Relaxed surfaces of Cu2HgSiTe2S2 (C2)

Miller indices refer to the conventional cell with roughly a = 12.4 Å, b = 5.9 Å, c = 5.9 Å, beta = 116.1°. A slab's termination, or an adsorbate's site, needn't be the most stable one. Unless it was free, the lattice is the bulk crystal's, which may come from another functional.

A (100) slab (6 Cu, 3 Hg, 6 S, 3 Si and 6 Te atoms), relaxed in r2SCAN:
24
Lattice="5.816 0 0 0 5.802 0 0 0 30.8473" pbc="T T F"
Te 4.6 2.126 8.163
Cu 0.298 0.241 8.307
S 1.556 4.355 8.603
Hg 2.971 0.557 9.806
Si 0.223 3.333 9.917
S 1.274 2.023 11.294
Te 4.499 4.641 11.452
Cu 2.801 3.081 12.647
Cu 5.717 0.79 12.667
Te 1.613 5.062 13.866
S 4.194 1.842 14.024
Si 3.093 0.6 15.424
Hg 5.72 3.501 15.424
S 4.194 5.161 16.824
Te 1.613 1.941 16.981
Cu 5.717 0.411 18.18
Cu 2.801 3.922 18.2
Te 4.499 2.362 19.395
S 1.274 4.98 19.553
Si 0.223 3.67 20.93
Hg 2.971 0.644 21.041
S 1.556 2.648 22.244
Cu 0.298 0.96 22.541
Te 4.6 4.877 22.684

A (100) slab (6 Cu, 3 Hg, 6 S, 3 Si and 6 Te atoms), relaxed in r2SCAN with the first 8 atoms held:
24
Lattice="5.816 0 0 0 5.802 0 0 0 29.4561" pbc="T T F"
S 4.269 4.759 12.661
Te 1.681 1.532 12.825
Cu 2.885 3.51 14.027
Cu 5.793 5.794 14.032
Te 4.589 1.97 15.234
S 1.361 4.545 15.399
Hg 2.89 0.4 16.795
Si 0.261 3.301 16.795
Te 4.986 3.821 7.269
S 0.913 2.095 7.518
Cu 5.779 0.259 8.428
Cu 2.92 2.762 8.41
Te 1.766 4.703 9.679
S 4.269 1.408 9.87
Hg 0.021 3.114 11.195
Si 3.186 0.228 11.282
S 1.383 2.061 18.176
Te 4.596 4.658 18.363
Cu 2.929 3.044 19.549
Cu 0.094 0.765 19.59
S 4.35 1.816 20.876
Te 1.749 4.992 20.867
Hg 5.002 4.262 22.091
Si 3.433 0.454 22.358

A (001) slab (12 Cu, 6 Hg, 12 S, 6 Si and 12 Te atoms), relaxed in r2SCAN with the first 22 atoms held:
48
Lattice="5.816 0 0 0 12.3101 0 0 0 29.9008" pbc="T T F"
Te 4.589 0.455 11.618
Te 1.681 6.61 11.618
Hg 2.89 2.546 12.344
Hg 5.798 8.701 12.344
Te 4.589 4.637 13.069
Te 1.681 10.792 13.069
Cu 5.793 0.243 13.923
Cu 2.885 6.398 13.923
S 1.361 2.019 14.446
S 4.269 8.174 14.446
Si 0.261 3.819 14.95
Si 3.169 9.974 14.95
S 1.361 5.619 15.455
S 4.269 11.774 15.455
Cu 2.885 1.24 15.978
Cu 5.793 7.395 15.978
Te 4.589 3.001 16.832
Te 1.681 9.156 16.832
Hg 2.89 5.092 17.557
Hg 5.798 11.247 17.557
Te 1.681 1.028 18.282
Te 4.589 7.183 18.282
Te 2.08 8.664 7.692
Te 4.518 1.691 7.756
Hg 3.581 11.247 7.86
Cu 3.242 3.596 9.074
S 4.28 5.632 9.063
Cu 0.255 9.778 9.092
S 1.295 11.781 9.318
Si 0.225 1.287 9.732
Si 3.188 7.384 9.672
S 1.301 3.1 10.182
S 4.308 9.177 10.326
Cu 5.717 4.905 10.684
Cu 2.909 11.004 10.774
Cu 0.001 2.789 19.126
Cu 2.809 8.888 19.217
S 1.4 4.616 19.575
S 4.209 10.692 19.718
Si 3.133 0.196 20.169
Si 0.28 6.409 20.228
S 4.203 2.012 20.583
Cu 3.163 4.014 20.808
S 1.372 8.161 20.838
Cu 0.334 10.197 20.826
Hg 0.673 2.546 22.04
Te 1.61 12.102 22.145
Te 4.988 5.129 22.209

A (110) slab (6 Cu, 3 Hg, 6 S, 3 Si and 6 Te atoms), relaxed in r2SCAN with the first 10 atoms held:
24
Lattice="5.802 0 0 -2.7009 6.2487 0 0 0 29.0002" pbc="T T F"
S -1.043 4.145 11.574
Hg 3.101 2.197 12.278
Te 4.671 0.025 13.055
Cu -0.008 4.649 13.562
Te 1.532 2.788 14.508
Si 0.2 0.714 15.099
S -1.257 5.215 15.423
Cu 3.51 3.291 16.133
S 4.759 1.438 16.722
Hg 0.4 5.739 17.426
Hg 1.145 0.775 7.123
Te 4.515 2.896 7.949
Cu 3.025 1.188 9.003
Te 1.689 5.274 9.078
Si 0.183 3.418 9.912
S 1.339 1.623 10.446
Cu -2.423 5.879 10.908
Te 1.957 3.567 18.128
Cu -0.051 2.011 18.771
Te 1.537 0.134 19.659
Si 3.228 4.278 20.231
S 4.539 2.624 20.592
Cu 3.856 0.52 20.793
S 1.918 4.915 21.698

A (101) slab (12 Cu, 6 Hg, 12 S, 6 Si and 12 Te atoms), relaxed in r2SCAN:
48
Lattice="5.816 0 0 0 15.7444 0 0 0 24.8806" pbc="T T F"
Te 1.804 11.847 6.909
Te 1.678 0.567 7.247
S 1.395 7.785 7.166
S 1.324 4.254 7.413
Cu 0.696 9.784 7.76
Si 0.517 6.085 7.933
Hg 0.339 13.886 7.868
Cu 0.225 2.448 8.155
Cu 2.702 4.059 9.232
Te 4.592 10.542 9.249
Si 3.062 0.418 9.326
S 4.172 2.283 9.344
Cu 2.661 12.426 9.286
Hg 2.84 8.46 9.435
Te 4.404 6.045 9.458
S 4.14 14.273 9.488
S 1.31 12.175 11.205
Cu 5.727 14.043 11.16
Te 1.63 0.228 11.431
Si 0.161 10.346 11.364
Hg 5.697 2.377 11.525
Te 1.551 4.649 11.498
S 1.222 8.445 11.51
Cu 5.666 6.603 11.695
Cu 2.758 8.233 13.186
S 4.13 6.391 13.371
Te 4.459 10.187 13.383
Hg 2.789 12.459 13.355
Te 4.538 14.608 13.449
Si 3.069 4.49 13.517
Cu 2.819 0.793 13.721
S 4.218 2.661 13.675
S 1.232 0.563 15.393
Hg 5.748 6.376 15.446
Te 1.496 8.791 15.423
S 1.264 12.553 15.536
Cu 5.569 2.41 15.594
Te 1.684 4.294 15.632
Cu 5.61 10.777 15.648
Si 0.154 14.418 15.555
Cu 3.133 12.388 16.726
Si 3.425 8.751 16.948
Hg 3.247 0.95 17.012
Cu 3.604 5.052 17.12
S 4.232 10.582 17.468
Te 4.586 14.269 17.633
S 4.303 7.051 17.715
Te 4.712 2.989 17.972
